Relaxed structures: P-6m2 WN(0001) on I4/mcm TiSb2(110)

4 cells of WN(0001) on 1 of TiSb2(110), with [11-20] along [1-1-1]; the film is strained by +1.7% and −4.2% in the plane and +1.0% along its normal. The learned potential PET-MAD placed the film on the substrate, for up to three pairs of terminations. DFT then relaxed up to 6 Å on each side of the interface, with the rest of the substrate held and the rest of the film rigid, and the same atoms of each slab alone.

The interface (16 N, 12 Sb, 6 Ti and 16 W atoms), relaxed in r2SCAN+rVV10:
50
Lattice="5.5371 0 0 -2.5156 4.9327 0 0 0 38.4" pbc="T T F"
Sb 4.809 0.448 7.041
Sb 2.224 2.032 7.043
Sb -0.494 3.709 8.332
Ti 0.753 1.233 9.418
Ti 2.268 3.698 9.418
Sb 3.525 1.234 10.259
Sb 0.721 2.95 11.746
Sb -1.726 4.449 11.746
Sb 3.524 1.233 13.18
Ti 0.755 1.233 14.107
Ti 2.266 3.7 14.107
Sb -0.51 3.706 15.079
Sb 4.754 0.481 16.45
Sb 2.271 2.003 16.434
Sb -0.509 3.711 18.017
Ti 0.76 1.247 18.965
Ti 2.261 3.703 18.967
Sb 3.574 1.215 19.417
W 2.08 2.134 21.509
W -1.923 4.587 21.538
W -0.66 2.15 21.615
W 0.821 4.567 21.618
N 0.727 1.277 23.014
N 3.474 1.281 23.042
N 2.229 3.728 23.015
N -0.554 3.747 23.058
W 2.096 2.123 24.443
W -1.937 4.595 24.438
W -0.647 2.102 24.469
W 0.871 4.579 24.469
N 0.692 1.29 25.926
N 3.458 1.291 25.909
N -0.572 3.76 25.915
N 2.203 3.756 25.926
W -0.686 2.134 27.359
W 2.083 2.134 27.359
W -1.944 4.6 27.359
W 0.825 4.6 27.359
N 0.683 1.297 28.743
N 3.452 1.297 28.743
N -0.574 3.764 28.743
N 2.194 3.764 28.743
W -0.642 2.114 30.273
W 2.126 2.114 30.273
W -1.9 4.58 30.273
W 0.869 4.58 30.273
N 0.738 1.269 31.415
N 3.506 1.269 31.415
N -0.52 3.736 31.415
N 2.249 3.736 31.415

The strained slab of P-6m2 WN(0001) alone (16 N and 16 W atoms), relaxed in r2SCAN+rVV10:
32
Lattice="5.5371 0 0 -2.5156 4.9327 0 0 0 23.04" pbc="T T F"
W -0.773 2.192 6.58
W 1.995 2.192 6.58
W -2.031 4.658 6.58
W 0.738 4.659 6.58
N 0.629 1.333 8.017
N 3.398 1.333 8.018
N -0.629 3.799 8.017
N 2.14 3.799 8.017
W -0.748 2.176 9.442
W 2.021 2.176 9.443
W -2.005 4.642 9.442
W 0.763 4.642 9.442
N 0.598 1.351 10.923
N 3.367 1.351 10.923
N -0.66 3.817 10.923
N 2.109 3.817 10.923
W -0.771 2.189 12.355
W 1.998 2.189 12.355
W -2.028 4.655 12.355
W 0.74 4.655 12.355
N 0.599 1.352 13.739
N 3.367 1.352 13.739
N -0.659 3.818 13.739
N 2.11 3.818 13.739
W -0.727 2.169 15.269
W 2.042 2.169 15.269
W -1.985 4.635 15.269
W 0.784 4.635 15.269
N 0.653 1.324 16.411
N 3.422 1.324 16.411
N -0.605 3.79 16.411
N 2.164 3.79 16.411

The interface (16 N, 12 Sb, 6 Ti and 16 W atoms), relaxed in r2SCAN+rVV10:
50
Lattice="5.5371 0 0 -2.5156 4.9327 0 0 0 38.4" pbc="T T F"
Sb 3.518 1.229 6.881
Ti 0.752 1.236 7.911
Ti 2.267 3.7 7.909
Sb -0.501 3.705 8.41
Sb 4.738 0.496 10.179
Sb 2.312 1.982 10.178
Sb -0.501 3.702 11.558
Ti 0.755 1.233 12.501
Ti 2.266 3.7 12.501
Sb 3.524 1.233 13.428
Sb 0.714 2.954 14.873
Sb -1.723 4.446 14.873
Sb 3.522 1.234 16.298
Ti 0.753 1.232 17.196
Ti 2.265 3.7 17.195
Sb -0.511 3.704 18.458
Sb 4.864 0.411 19.516
Sb 2.185 2.052 19.491
W 0.746 1.236 21.731
W 3.513 1.238 21.735
W -0.509 3.702 21.663
W 2.258 3.705 21.731
N 2.13 0.369 23.181
N 4.896 0.391 23.183
N 0.856 2.866 23.181
N 3.659 2.866 23.181
W 0.767 1.222 24.618
W 3.528 1.23 24.62
W -0.495 3.694 24.603
W 2.28 3.693 24.618
N 2.118 0.396 26.092
N 4.887 0.397 26.074
N 0.861 2.863 26.083
N 3.629 2.864 26.091
W 0.747 1.236 27.515
W 3.516 1.236 27.515
W -0.511 3.703 27.515
W 2.258 3.703 27.515
N 2.116 0.399 28.899
N 4.885 0.399 28.899
N 0.859 2.866 28.899
N 3.627 2.866 28.899
W 0.791 1.216 30.429
W 3.56 1.216 30.429
W -0.467 3.683 30.429
W 2.302 3.683 30.429
N 2.171 0.371 31.57
N 4.939 0.371 31.57
N 0.913 2.838 31.57
N 3.682 2.838 31.57

The interface (16 N, 12 Sb, 6 Ti and 16 W atoms), relaxed in r2SCAN+rVV10:
50
Lattice="5.5371 0 0 -2.5156 4.9327 0 0 0 38.4" pbc="T T F"
Sb 4.809 0.448 7.253
Sb 2.224 2.032 7.256
Sb -0.494 3.709 8.545
Ti 0.753 1.233 9.631
Ti 2.268 3.698 9.631
Sb 3.525 1.234 10.472
Sb 0.721 2.95 11.959
Sb -1.726 4.449 11.959
Sb 3.524 1.233 13.393
Ti 0.755 1.233 14.32
Ti 2.266 3.7 14.32
Sb -0.493 3.692 15.211
Sb 4.937 0.363 16.687
Sb 2.071 2.122 16.704
Sb -1.232 2.549 18.801
Sb 0.21 4.897 18.824
Ti 1.624 2.409 19.902
Ti -2.491 4.93 19.926
N 0.12 1.629 21.409
N 1.632 4.101 21.419
N 2.817 1.671 21.453
N -1.214 4.15 21.458
W 2.745 0.021 22.684
W 1.489 2.487 22.736
W 4.258 2.492 22.665
W 5.52 0.021 22.756
N 0.053 1.673 24.118
N 2.843 1.659 24.111
N -1.173 4.121 24.148
N 1.593 4.12 24.151
W 0.016 0.076 25.629
W 2.784 0.054 25.6
W 1.452 2.437 25.624
W 4.23 2.453 25.599
N 0.083 1.66 27.07
N 2.852 1.66 27.07
N -1.175 4.126 27.07
N 1.594 4.126 27.07
W -0.011 0.029 28.531
W 2.758 0.029 28.531
W -1.268 2.495 28.531
W 1.5 2.495 28.531
N 0.091 1.661 29.923
N 2.859 1.661 29.923
N -1.167 4.128 29.923
N 1.601 4.128 29.923
W 2.739 0.039 31.359
W 5.507 0.039 31.359
W 1.481 2.505 31.359
W 4.25 2.505 31.359

The strained slab of P-6m2 WN(0001) alone (16 N and 16 W atoms), relaxed in r2SCAN+rVV10:
32
Lattice="5.5371 0 0 -2.5156 4.9327 0 0 0 23.04" pbc="T T F"
N 0.088 1.639 6.616
N 2.856 1.639 6.616
N -1.17 4.106 6.616
N 1.599 4.106 6.616
W 2.721 0.026 7.752
W 5.49 0.026 7.752
W 1.464 2.493 7.752
W 4.232 2.493 7.752
N 0.031 1.674 9.282
N 2.799 1.674 9.282
N -1.227 4.141 9.282
N 1.541 4.141 9.282
W 2.709 0.033 10.678
W 5.478 0.033 10.678
W 1.451 2.5 10.678
W 4.22 2.5 10.678
N 0.053 1.662 12.121
N 2.822 1.662 12.121
N -1.205 4.128 12.121
N 1.564 4.128 12.121
W 2.728 0.03 13.582
W 5.497 0.03 13.582
W 1.47 2.497 13.582
W 4.239 2.497 13.582
N 0.061 1.663 14.974
N 2.829 1.663 14.974
N -1.197 4.13 14.974
N 1.571 4.13 14.974
W 2.709 0.041 16.41
W 5.478 0.041 16.41
W 1.451 2.507 16.41
W 4.22 2.507 16.41
